Relaxed structures: Pt3Sn2

Films of Pt3Sn2 were cut with (001) or (110) faces. Each has the bulk's composition, and bare surfaces. The in-plane lattice was held at the bulk's, and all atoms relaxed.

Pt3Sn2 (Pnma), relaxed in PBEsol:
{"group": "Pnma", "cell": {"a": 7.542, "b": 5.548, "c": 8.796}, "sites": [["Pt", "4c", 0.0959, 0.25, 0.8559], ["Pt", "8d", 0.2401, 0.5005, 0.1117], ["Sn", "4c", 0.0557, 0.75, 0.4137], ["Sn", "4c", 0.0912, 0.75, 0.8606]]}

The (001) surface of Pt3Sn2 (Pnma), 8.8 Å film, relaxed in r2SCAN:
20
Lattice="7.573 0 0 0 5.5675 0 0 0 19.9305" pbc="T T F"
Sn 3.313 1.392 6.47
Pt 3.093 4.176 6.577
Sn 0.401 4.176 6.773
Pt 5.608 2.859 6.909
Pt 5.608 5.492 6.909
Sn 7.134 1.392 8.403
Pt 1.91 2.792 8.689
Pt 1.91 5.559 8.689
Sn 4.462 4.176 9.096
Pt 4.428 1.392 9.173
Pt 0.642 1.392 10.757
Sn 0.675 4.176 10.835
Pt 5.697 2.792 11.241
Pt 5.697 5.559 11.241
Sn 3.347 1.392 11.527
Pt 1.821 2.859 13.022
Pt 1.821 5.492 13.022
Sn 4.187 4.176 13.157
Pt 6.879 4.176 13.353
Sn 7.099 1.392 13.46

The (001) surface of Pt3Sn2 (Pnma), 8.8 Å film, relaxed in PBEsol:
20
Lattice="7.5418 0 0 0 5.5473 0 0 0 19.9305" pbc="T T F"
Sn 3.281 1.387 6.476
Pt 3.085 4.16 6.608
Sn 0.393 4.16 6.81
Pt 5.568 2.849 6.92
Pt 5.568 5.472 6.92
Sn 7.101 1.387 8.417
Pt 1.924 2.777 8.71
Pt 1.924 5.544 8.71
Sn 4.447 4.16 9.116
Pt 4.417 1.387 9.167
Pt 0.646 1.387 10.763
Sn 0.676 4.16 10.815
Pt 5.695 2.777 11.22
Pt 5.695 5.544 11.22
Sn 3.33 1.387 11.513
Pt 1.797 2.849 13.01
Pt 1.797 5.472 13.01
Sn 4.164 4.16 13.121
Pt 6.856 4.16 13.323
Sn 7.052 1.387 13.455

The (110) surface of Pt3Sn2 (Pnma), 8.9 Å film, relaxed in r2SCAN:
40
Lattice="9.3993 0 0 0 8.8858 0 0 0 20.5597" pbc="T T F"
Sn 1.432 1.181 6.603
Sn 1.234 5.464 6.585
Pt 6.041 3.275 6.676
Sn 5.088 0.803 6.836
Pt 2.901 3.482 6.938
Pt 7.753 1.12 7.134
Pt 3.018 7.628 7.099
Pt 7.945 5.321 7.155
Sn 4.861 5.603 7.199
Pt 0.239 7.794 7.244
Sn 7.743 3.209 8.735
Pt 3.182 1.227 8.761
Sn 7.607 7.978 8.831
Pt 4.962 7.928 8.939
Pt 4.675 3.573 9.112
Pt 0.233 0.99 9.239
Sn 2.036 3.627 9.382
Pt 0.154 5.698 9.383
Pt 6.608 5.646 9.631
Sn 1.875 7.744 9.61
Sn 4.724 1.142 10.95
Pt 9.391 3.24 10.929
Pt 6.445 3.188 11.177
Sn 4.564 5.259 11.178
Pt 6.366 7.896 11.32
Pt 1.925 5.313 11.448
Pt 1.638 0.958 11.621
Sn 8.392 0.908 11.728
Sn 8.256 5.676 11.824
Pt 3.418 7.659 11.799
Pt 6.36 1.092 13.316
Sn 1.739 3.283 13.361
Pt 8.054 3.565 13.405
Pt 8.246 7.766 13.426
Pt 3.582 1.258 13.461
Pt 3.698 5.404 13.622
Sn 1.512 8.083 13.724
Pt 0.559 5.611 13.884
Sn 5.366 3.422 13.975
Sn 5.167 7.705 13.957

The (110) surface of Pt3Sn2 (Pnma), 8.9 Å film, relaxed in PBEsol:
40
Lattice="9.3622 0 0 0 8.7969 0 0 0 20.5597" pbc="T T F"
Sn 1.38 1.163 6.601
Sn 1.234 5.359 6.626
Pt 5.975 3.217 6.711
Sn 5.026 0.755 6.839
Pt 2.96 3.407 6.959
Pt 7.716 1.104 7.088
Pt 7.887 5.244 7.122
Pt 2.979 7.552 7.125
Sn 4.842 5.56 7.219
Pt 0.205 7.671 7.321
Sn 7.736 3.154 8.74
Pt 3.114 1.178 8.785
Sn 7.516 7.968 8.855
Pt 4.873 7.852 9.028
Pt 0.234 1.045 9.204
Pt 4.672 3.469 9.151
Sn 2.02 3.581 9.388
Pt 0.089 5.563 9.37
Pt 6.555 5.599 9.55
Sn 1.832 7.614 9.626
Sn 4.742 1.183 10.933
Pt 0.018 3.198 11.01
Pt 6.485 3.234 11.19
Sn 4.554 5.216 11.172
Pt 1.902 5.328 11.409
Pt 6.34 7.752 11.356
Pt 1.7 0.944 11.531
Sn 8.42 0.829 11.705
Sn 8.2 5.643 11.82
Pt 3.46 7.619 11.775
Pt 6.369 1.126 13.239
Sn 1.732 3.237 13.341
Pt 3.595 1.245 13.434
Pt 8.049 3.553 13.437
Pt 8.22 7.693 13.472
Pt 3.614 5.39 13.6
Sn 1.547 8.042 13.721
Pt 0.598 5.58 13.849
Sn 5.339 3.438 13.934
Sn 5.193 7.634 13.958
